Relaxed structures: Fddd Sc2Se3(001) on Fm-3m NaI(110)

2 cells of Sc2Se3(001) on 3 of NaI(110), with [100] along [1-1-2]; the film is strained by +1.9% and +1.6% in the plane and −0.7% along its normal. The learned potential PET-MAD placed the film on the substrate, for up to three pairs of terminations. DFT then relaxed up to 6 Å on each side of the interface, with the rest of the substrate held and the rest of the film rigid, and the same atoms of each slab alone.

The interface (24 I, 24 Na, 32 Sc and 48 Se atoms), relaxed in r2SCAN+rVV10:
128
Lattice="4.512 6.3809 0 -9.0239 6.3809 0 0 0 53.76" pbc="T T F"
I -6.766 6.383 7.24
I -2.254 6.383 7.24
I 2.258 6.383 7.24
Na -2.259 3.196 7.499
Na 2.253 3.196 7.499
Na -2.259 9.577 7.499
Na -9.019 6.384 9.431
Na -4.507 6.384 9.431
Na 0.005 6.384 9.431
I -4.513 3.192 9.562
I -0.001 3.192 9.562
I -4.513 9.573 9.562
Na -2.256 3.19 11.782
Na 2.256 3.19 11.782
I -6.768 6.381 11.782
I -2.256 6.381 11.782
I 2.256 6.381 11.782
Na -2.256 9.571 11.782
Na 0 0 14.038
I -4.512 3.19 14.038
I 0 3.19 14.038
Na -4.512 6.381 14.038
Na 0 6.381 14.038
I -4.512 9.571 14.038
Na -2.256 3.19 16.294
Na 2.256 3.19 16.294
I -6.768 6.381 16.294
I -2.256 6.381 16.294
I 2.256 6.381 16.294
Na -2.256 9.571 16.294
I -4.509 3.188 18.383
I 0.061 3.172 18.558
Na -4.558 6.381 18.573
Na 0.045 6.374 18.567
I -4.57 9.584 18.558
Na -4.51 12.758 18.622
Na -2.269 3.184 20.586
Na -2.233 9.558 20.576
I -2.253 6.372 20.67
Na -6.771 9.563 20.95
I 2.324 6.332 20.998
I -6.825 6.416 20.996
I 0 9.561 22.528
I -0.287 3.555 23.001
I -4.213 9.196 22.989
Na -0.206 6.663 23.149
Na -4.291 6.078 23.152
Na -4.506 12.709 23.338
Se 1.065 1.547 25.716
Se -3.226 4.713 25.668
Se -1.301 7.988 25.665
Se -5.594 11.149 25.72
Sc -1.056 3.193 25.804
Sc -3.467 9.512 25.807
Sc -0.007 9.54 27.441
Se -2.237 1.586 27.495
Se 0.005 4.77 27.546
Sc -2.262 6.349 27.535
Se -4.529 7.928 27.543
Sc -6.775 9.537 27.496
Se -2.288 11.114 27.499
Sc -4.522 12.731 27.552
Se 1.084 1.634 29.419
Se -3.371 4.682 29.389
Se -1.154 8.014 29.388
Se -5.611 11.06 29.419
Sc -1.143 3.158 29.456
Sc -3.384 9.536 29.457
Sc -6.773 9.537 31.325
Sc -0.005 9.537 31.325
Se -2.279 1.623 31.355
Se 0.008 4.69 31.352
Se -4.535 8.004 31.355
Se -2.248 11.071 31.352
Se -3.41 4.722 33.219
Sc -5.645 6.343 33.184
Sc 1.123 6.343 33.184
Se -7.876 7.975 33.22
Se -1.108 7.975 33.22
Se -5.666 11.103 33.219
Sc -1.132 3.154 33.255
Sc -3.387 9.535 33.255
Se -6.715 4.761 35.085
Se 0.053 4.761 35.085
Se -4.58 7.932 35.085
Se 2.188 7.932 35.085
Sc -6.773 9.539 35.113
Sc -0.006 9.539 35.113
Sc -5.647 6.348 37.038
Sc 1.121 6.348 37.038
Se -3.455 4.744 37.065
Se 3.313 4.744 37.065
Se -7.84 7.953 37.066
Se -1.072 7.953 37.066
Se -6.75 4.784 38.934
Se 0.018 4.784 38.934
Sc -2.26 6.345 38.895
Se -4.538 7.913 38.931
Se 2.23 7.913 38.931
Sc -4.516 12.726 38.895
Sc -6.773 9.535 38.968
Sc -0.005 9.535 38.968
Se -3.406 4.814 40.798
Se 3.362 4.814 40.798
Sc -5.646 6.348 40.826
Sc 1.122 6.348 40.826
Se -7.889 7.881 40.797
Se -1.121 7.881 40.797
Sc -2.264 6.347 42.669
Sc -4.52 12.728 42.669
Se -6.805 4.818 42.772
Se -0.037 4.818 42.772
Se -4.487 7.878 42.767
Se 2.281 7.878 42.767
Se 1.131 1.602 44.559
Se -3.397 4.714 44.562
Se -1.125 7.983 44.559
Se -5.653 11.095 44.562
Sc -1.134 3.158 44.696
Sc -5.646 6.347 44.716
Sc 1.122 6.347 44.716
Sc -3.39 9.539 44.696
Sc -2.265 6.352 46.173
Sc -4.521 12.733 46.173
Se -0.181 4.863 46.54
Se -4.348 7.837 46.541
Se 2.42 7.837 46.541
Se -2.437 11.244 46.54

The strained slab of Fddd Sc2Se3(001) alone (32 Sc and 48 Se atoms), relaxed in r2SCAN+rVV10:
80
Lattice="4.512 6.3809 0 -9.0239 6.3809 0 0 0 34.56" pbc="T T F"
Se 0.95 1.66 6.817
Se -3.214 4.642 6.817
Se -1.306 8.041 6.817
Se -5.47 11.023 6.817
Sc -1.132 3.151 7.162
Sc -3.388 9.532 7.162
Sc -6.772 9.533 8.642
Sc -0.004 9.531 8.642
Sc -2.26 6.343 8.664
Sc -4.515 12.723 8.665
Se -0.004 4.774 8.791
Se -4.516 7.908 8.79
Se 2.252 7.908 8.79
Se -2.26 11.155 8.791
Se 1.098 1.625 10.582
Se -3.363 4.677 10.582
Se -1.158 8.005 10.582
Se -5.619 11.058 10.582
Sc -1.134 3.15 10.691
Sc -3.389 9.531 10.691
Sc -6.772 9.532 12.528
Sc -0.004 9.532 12.528
Se -2.278 1.618 12.558
Se 0.008 4.685 12.555
Se -4.534 7.999 12.558
Se -2.248 11.066 12.555
Se -3.41 4.717 14.422
Sc -5.645 6.338 14.387
Sc 1.123 6.338 14.387
Se -7.875 7.969 14.423
Se -1.107 7.969 14.423
Se -5.666 11.098 14.422
Sc -1.131 3.149 14.458
Sc -3.387 9.53 14.458
Se -6.715 4.756 16.288
Se 0.053 4.756 16.288
Se -4.579 7.927 16.288
Se 2.189 7.927 16.288
Sc -6.773 9.534 16.316
Sc -0.005 9.534 16.316
Sc -5.646 6.342 18.241
Sc 1.122 6.342 18.241
Se -3.454 4.739 18.268
Se 3.314 4.739 18.268
Se -7.839 7.948 18.27
Se -1.071 7.948 18.27
Se -6.75 4.779 20.137
Se 0.018 4.779 20.137
Sc -2.259 6.34 20.098
Se -4.537 7.907 20.134
Se 2.231 7.907 20.134
Sc -4.515 12.72 20.098
Sc -6.773 9.53 20.172
Sc -0.005 9.53 20.172
Se -3.405 4.809 22.001
Se 3.363 4.809 22.001
Sc -5.646 6.343 22.029
Sc 1.122 6.343 22.029
Se -7.889 7.875 22
Se -1.121 7.875 22
Sc -2.264 6.342 23.873
Sc -4.519 12.723 23.873
Se -6.804 4.813 23.975
Se -0.036 4.813 23.975
Se -4.487 7.873 23.971
Se 2.281 7.873 23.971
Se -3.396 4.708 25.765
Se -7.892 7.977 25.762
Se -1.124 7.977 25.762
Se -5.652 11.089 25.765
Sc -1.133 3.152 25.9
Sc -5.645 6.342 25.919
Sc 1.123 6.342 25.919
Sc -3.389 9.533 25.9
Sc -2.264 6.347 27.377
Sc -4.52 12.727 27.377
Se -0.18 4.857 27.743
Se -4.347 7.831 27.744
Se 2.421 7.831 27.744
Se -2.436 11.238 27.743
